Relaxed structures from a DFT study of these cases:
- a 2-atom Ag cluster on bare WC(0001), ending in W
- a single Ag adatom on bare WC(0001), ending in W
- a 3-atom Ag cluster on bare WC(0001), ending in W
- a 4-atom Ag cluster on bare WC(0001), ending in W
- a 5-atom Ag cluster on bare WC(0001), ending in W
- a 6-atom Ag cluster on bare WC(0001), ending in W

They can include metastable forms and reference structures, such as a clean host or a free molecule. Learned potentials proposed many of the starting structures, and made any amorphous part.

A slab (Ag6C36W48), relaxed in RPBE with the first 36 atoms held:
90
Lattice="10.0706 0 0 -5.0353 8.7213 0 0 0 27" pbc="T T F"
W 0 0 2
W 5.035 0 2
W 2.518 1.454 2
W 7.553 1.454 2
W 0 2.907 2
W 5.035 2.907 2
W -2.518 4.361 2
W 2.518 4.361 2
W 0 5.814 2
W 5.035 5.814 2
W -2.518 7.268 2
W 2.518 7.268 2
C 1.678 0 3.416
C 6.714 0 3.416
C -0.839 1.454 3.416
C 4.196 1.454 3.416
C 1.678 2.907 3.416
C 6.714 2.907 3.416
C -0.839 4.361 3.416
C 4.196 4.361 3.416
C -3.357 5.814 3.416
C 1.678 5.814 3.416
C -0.839 7.268 3.416
C 4.196 7.268 3.416
W 0 0 4.833
W 5.035 0 4.833
W 2.518 1.454 4.833
W 7.553 1.454 4.833
W 0 2.907 4.833
W 5.035 2.907 4.833
W -2.518 4.361 4.833
W 2.518 4.361 4.833
W 0 5.814 4.833
W 5.035 5.814 4.833
W -2.518 7.268 4.833
W 2.518 7.268 4.833
C 6.714 0.001 6.269
C -0.838 1.452 6.272
C 4.196 1.457 6.271
C 1.678 2.908 6.271
C 6.715 2.91 6.276
C -0.844 4.359 6.274
C 4.198 4.364 6.275
C 1.678 5.814 6.269
C 6.713 5.812 6.28
C -0.843 7.268 6.27
C 4.199 7.265 6.275
C -3.356 8.72 6.274
W 5.034 0.001 7.695
W 2.518 1.454 7.7
W 7.553 1.455 7.701
W -0.001 2.906 7.701
W 5.037 2.911 7.705
W 2.518 4.363 7.7
W 7.551 4.361 7.716
W -0.002 5.814 7.696
W 5.038 5.814 7.716
W -2.52 7.265 7.708
W 2.518 7.267 7.696
W -5.033 8.719 7.703
C 6.71 -0.001 9.142
C -0.835 1.448 9.149
C 4.202 1.456 9.145
C 1.675 2.911 9.147
C 1.673 5.816 9.139
C -0.84 7.27 9.142
C 1.686 0.003 9.163
C 6.716 2.904 9.17
C -0.842 4.356 9.161
C 4.195 4.371 9.166
C 6.712 5.804 9.192
C 4.196 7.264 9.159
W 10.052 0.018 10.526
W 7.557 1.428 10.521
W 2.531 1.475 10.522
W 0.017 2.895 10.528
W 5.014 2.882 10.521
W 2.492 4.36 10.523
W 0.017 5.829 10.505
W -2.484 7.277 10.537
W 2.493 7.269 10.511
W 0.001 8.716 10.509
W -2.487 4.352 10.595
W 5.008 5.832 10.596
Ag 1.652 0.027 12.844
Ag 6.731 2.91 12.892
Ag -0.848 4.409 12.904
Ag 4.161 4.354 12.901
Ag 4.174 7.249 12.934
Ag 6.686 5.802 13.027

A slab (Ag6C36W48), relaxed in PBEsol with the first 36 atoms held:
90
Lattice="10.0706 0 0 -5.0353 8.7213 0 0 0 27" pbc="T T F"
W 0 0 2
W 5.035 0 2
W 2.518 1.454 2
W 7.553 1.454 2
W 0 2.907 2
W 5.035 2.907 2
W -2.518 4.361 2
W 2.518 4.361 2
W 0 5.814 2
W 5.035 5.814 2
W -2.518 7.268 2
W 2.518 7.268 2
C 1.678 0 3.416
C 6.714 0 3.416
C -0.839 1.454 3.416
C 4.196 1.454 3.416
C 1.678 2.907 3.416
C 6.714 2.907 3.416
C -0.839 4.361 3.416
C 4.196 4.361 3.416
C -3.357 5.814 3.416
C 1.678 5.814 3.416
C -0.839 7.268 3.416
C 4.196 7.268 3.416
W 0 0 4.833
W 5.035 0 4.833
W 2.518 1.454 4.833
W 7.553 1.454 4.833
W 0 2.907 4.833
W 5.035 2.907 4.833
W -2.518 4.361 4.833
W 2.518 4.361 4.833
W 0 5.814 4.833
W 5.035 5.814 4.833
W -2.518 7.268 4.833
W 2.518 7.268 4.833
C 1.679 -0.001 6.25
C 6.714 0.001 6.245
C -0.838 1.452 6.248
C 4.196 1.456 6.246
C 1.678 2.908 6.247
C -0.843 4.359 6.249
C 1.679 5.814 6.245
C -0.842 7.268 6.245
C 4.199 7.265 6.25
C 6.715 2.909 6.251
C 4.197 4.364 6.25
C 6.713 5.812 6.253
W 5.035 0 7.651
W 2.517 1.453 7.658
W 7.552 1.455 7.658
W -0.001 2.907 7.659
W 5.036 2.91 7.661
W 2.519 4.362 7.658
W 7.552 4.36 7.669
W 0 5.813 7.652
W 5.037 5.815 7.67
W -2.519 7.265 7.662
W 2.517 7.268 7.654
W -5.034 8.72 7.66
C 1.685 0.003 9.102
C 6.709 0 9.079
C 4.199 1.449 9.078
C -0.839 1.454 9.083
C 1.674 2.91 9.085
C 6.713 2.902 9.104
C -0.836 4.357 9.094
C 4.193 4.367 9.099
C 1.677 5.816 9.075
C 6.712 5.808 9.113
C -0.834 7.27 9.072
C 4.193 7.268 9.091
W 10.041 0.026 10.436
W 7.556 1.425 10.441
W 2.532 1.476 10.442
W 0.02 2.895 10.448
W 5.004 2.869 10.434
W 2.49 4.358 10.445
W 0.024 5.832 10.421
W -2.47 7.271 10.446
W 2.489 7.271 10.431
W 0 8.714 10.426
W -2.488 4.36 10.486
W 5.014 5.832 10.49
Ag -3.408 8.665 12.629
Ag 6.718 2.984 12.676
Ag -0.922 4.418 12.688
Ag 4.229 4.39 12.687
Ag 4.236 7.203 12.717
Ag 6.68 5.797 12.802

A slab (Ag6C36W48), relaxed in RPBE with the first 36 atoms held:
90
Lattice="10.0706 0 0 -5.0353 8.7213 0 0 0 27" pbc="T T F"
W 0 0 2
W 5.035 0 2
W 2.518 1.454 2
W 7.553 1.454 2
W 0 2.907 2
W 5.035 2.907 2
W -2.518 4.361 2
W 2.518 4.361 2
W 0 5.814 2
W 5.035 5.814 2
W -2.518 7.268 2
W 2.518 7.268 2
C 1.678 0 3.416
C 6.714 0 3.416
C -0.839 1.454 3.416
C 4.196 1.454 3.416
C 1.678 2.907 3.416
C 6.714 2.907 3.416
C -0.839 4.361 3.416
C 4.196 4.361 3.416
C -3.357 5.814 3.416
C 1.678 5.814 3.416
C -0.839 7.268 3.416
C 4.196 7.268 3.416
W 0 0 4.833
W 5.035 0 4.833
W 2.518 1.454 4.833
W 7.553 1.454 4.833
W 0 2.907 4.833
W 5.035 2.907 4.833
W -2.518 4.361 4.833
W 2.518 4.361 4.833
W 0 5.814 4.833
W 5.035 5.814 4.833
W -2.518 7.268 4.833
W 2.518 7.268 4.833
C 1.678 0 6.271
C 4.198 1.45 6.275
C 9.229 1.454 6.271
C 1.68 2.908 6.271
C 6.715 2.905 6.271
C -0.838 4.363 6.271
C 4.196 4.361 6.272
C -3.357 5.816 6.271
C 1.68 5.816 6.277
C -0.839 7.27 6.277
C 4.192 7.268 6.275
C 1.677 8.719 6.281
W 10.069 0.001 7.697
W 2.518 1.453 7.698
W 7.551 1.451 7.707
W 0 2.908 7.695
W 5.037 2.906 7.697
W -2.517 4.361 7.695
W 2.518 4.362 7.702
W 0.001 5.816 7.707
W 5.035 5.814 7.698
W -2.517 7.269 7.702
W 2.516 7.268 7.718
W 0.001 8.72 7.718
C 1.671 0.004 9.146
C -0.839 1.458 9.145
C 1.677 2.907 9.147
C 6.717 2.909 9.145
C -0.841 4.358 9.145
C 4.203 4.356 9.146
C -3.357 5.813 9.147
C 4.195 1.456 9.155
C 1.678 5.808 9.175
C -0.845 7.265 9.175
C 4.199 7.268 9.155
C 1.673 8.712 9.203
W 0.015 0.016 10.516
W 2.497 1.46 10.519
W 7.577 1.495 10.534
W 0.001 2.902 10.508
W 5.041 2.928 10.516
W 2.532 4.334 10.535
W 7.548 4.359 10.508
W -0.021 5.778 10.526
W 5.052 5.8 10.519
W -2.548 7.267 10.535
W 4.991 0.034 10.578
W 2.569 7.247 10.578
Ag 6.735 0.035 12.884
Ag 4.198 1.449 12.921
Ag 1.679 5.761 12.899
Ag -0.886 7.241 12.899
Ag 4.192 7.267 12.92
Ag 0.897 7.37 15.127

A slab (Ag6C36W48), relaxed in PBEsol with the first 36 atoms held:
90
Lattice="10.0706 0 0 -5.0353 8.7213 0 0 0 27" pbc="T T F"
W 0 0 2
W 5.035 0 2
W 2.518 1.454 2
W 7.553 1.454 2
W 0 2.907 2
W 5.035 2.907 2
W -2.518 4.361 2
W 2.518 4.361 2
W 0 5.814 2
W 5.035 5.814 2
W -2.518 7.268 2
W 2.518 7.268 2
C 1.678 0 3.416
C 6.714 0 3.416
C -0.839 1.454 3.416
C 4.196 1.454 3.416
C 1.678 2.907 3.416
C 6.714 2.907 3.416
C -0.839 4.361 3.416
C 4.196 4.361 3.416
C -3.357 5.814 3.416
C 1.678 5.814 3.416
C -0.839 7.268 3.416
C 4.196 7.268 3.416
W 0 0 4.833
W 5.035 0 4.833
W 2.518 1.454 4.833
W 7.553 1.454 4.833
W 0 2.907 4.833
W 5.035 2.907 4.833
W -2.518 4.361 4.833
W 2.518 4.361 4.833
W 0 5.814 4.833
W 5.035 5.814 4.833
W -2.518 7.268 4.833
W 2.518 7.268 4.833
C 1.679 0.001 6.248
C 9.23 1.453 6.246
C 1.68 2.908 6.247
C 6.714 2.906 6.246
C -0.838 4.362 6.246
C 4.196 4.361 6.248
C -3.357 5.816 6.247
C 4.193 7.268 6.25
C 4.198 1.451 6.25
C 1.68 5.815 6.252
C -0.839 7.269 6.252
C 1.677 8.719 6.254
W -0.001 0.001 7.655
W 5.036 0 7.672
W 2.517 1.454 7.657
W 7.551 1.451 7.662
W 0 2.908 7.651
W 5.036 2.907 7.655
W -2.518 4.361 7.651
W 2.518 4.361 7.66
W 0 5.814 7.662
W 5.036 5.814 7.657
W -2.518 7.269 7.66
W 2.517 7.268 7.672
C 1.674 0.004 9.084
C -0.838 1.457 9.08
C 4.193 1.461 9.089
C 1.676 2.907 9.084
C 6.716 2.911 9.08
C -0.844 4.353 9.077
C 4.202 4.359 9.084
C -3.356 5.812 9.084
C 1.677 5.805 9.105
C -0.847 7.262 9.105
C 4.204 7.268 9.089
C 1.676 8.717 9.126
W 0.021 0.018 10.435
W 2.494 1.464 10.438
W 7.579 1.5 10.447
W -0.001 2.9 10.424
W 5.04 2.934 10.435
W 7.547 4.357 10.424
W -0.027 5.768 10.438
W 5.056 5.799 10.438
W 4.996 0.031 10.471
W 2.531 4.333 10.454
W 2.563 7.25 10.471
W -2.548 7.266 10.454
Ag 6.727 0.024 12.672
Ag 4.246 1.375 12.705
Ag 1.669 5.819 12.689
Ag -0.829 7.262 12.689
Ag 4.102 7.272 12.706
Ag 0.91 7.387 14.799
